Relaxed crystal structures

CsKP2S6 (C2), relaxed in r2SCAN+rVV10:
{"group": "C2", "cell": {"a": 8.834, "b": 11.645, "c": 5.28, "beta": 88.18}, "sites": [["Cs", "2a", 0, 0.642, 0], ["K", "2b", 0, 0.3223, 0.5], ["P", "4c", 0.135, -0.0069, 0.7394], ["S", "2a", 0, 0.0933, 0], ["S", "2b", 0, 0.8889, 0.5], ["S", "4c", 0.2382, 0.1161, 0.5424], ["S", "4c", 0.2536, 0.8768, 0.9213]]}

CsNaP2S6 (C2), relaxed in r2SCAN+rVV10:
{"group": "C2", "cell": {"a": 8.442, "b": 11.65, "c": 5.386, "beta": 85.26}, "sites": [["Cs", "2a", 0, 0.637, 0], ["Na", "2b", 0, 0.2863, 0.5], ["P", "4c", 0.1409, -0.0131, 0.7236], ["S", "2a", 0, 0.0818, 0], ["S", "2b", 0, 0.8827, 0.5], ["S", "4c", 0.2387, 0.1181, 0.5359], ["S", "4c", 0.2754, 0.872, 0.8782]]}

CsAgP2S6 (C2), relaxed in r2SCAN+rVV10:
{"group": "C2", "cell": {"a": 7.933, "b": 11.517, "c": 5.572, "beta": 82.98}, "sites": [["Cs", "2a", 0, 0.637, 0], ["Ag", "2b", 0, 0.2831, 0.5], ["P", "4c", 0.147, -0.0157, 0.7126], ["S", "2a", 0, 0.0756, 0], ["S", "2b", 0, 0.8791, 0.5], ["S", "4c", 0.2423, 0.1232, 0.5375], ["S", "4c", 0.2989, 0.8696, 0.8478]]}

CsTlP2S6 (C2), relaxed in r2SCAN+rVV10:
{"group": "C2", "cell": {"a": 9.106, "b": 11.145, "c": 5.241, "beta": 88.5}, "sites": [["Cs", "2a", 0, 0.642, 0], ["Tl", "2b", 0, 0.3383, 0.5], ["P", "4c", 0.1315, 0.0103, 0.7416], ["S", "2a", 0, 0.1159, 0], ["S", "2b", 0, 0.9024, 0.5], ["S", "4c", 0.2325, 0.1399, 0.5461], ["S", "4c", 0.2448, 0.8879, 0.9258]]}

CsCuP2S6 (C2), relaxed in r2SCAN+rVV10:
{"group": "C2", "cell": {"a": 7.416, "b": 11.31, "c": 5.832, "beta": 80.34}, "sites": [["Cs", "2a", 0, 0.637, 0], ["Cu", "2b", 0, 0.2459, 0.5], ["P", "4c", 0.1564, -0.0263, 0.7018], ["S", "2a", 0, 0.0594, 0], ["S", "2b", 0, 0.8696, 0.5], ["S", "4c", 0.2426, 0.1251, 0.5466], ["S", "4c", 0.3354, 0.8606, 0.8006]]}

Cs2P4S11 (C2), relaxed in r2SCAN:
{"group": "C2", "cell": {"a": 19.48, "b": 5.367, "c": 9.124, "beta": 93.12}, "sites": [["Cs", "4c", 0.3391, 0.453, 0.2563], ["P", "4c", 0.0341, 0.2786, 0.1832], ["P", "4c", 0.1516, 0.7567, 0.2504], ["S", "2a", 0, 0.0503, 0], ["S", "4c", 0.966, 0.441, 0.2968], ["S", "4c", 0.0717, 0.9948, 0.3263], ["S", "4c", 0.1065, 0.5031, 0.0855], ["S", "4c", 0.1792, 0.576, 0.4299], ["S", "4c", 0.2169, 0.9294, 0.1294]]}
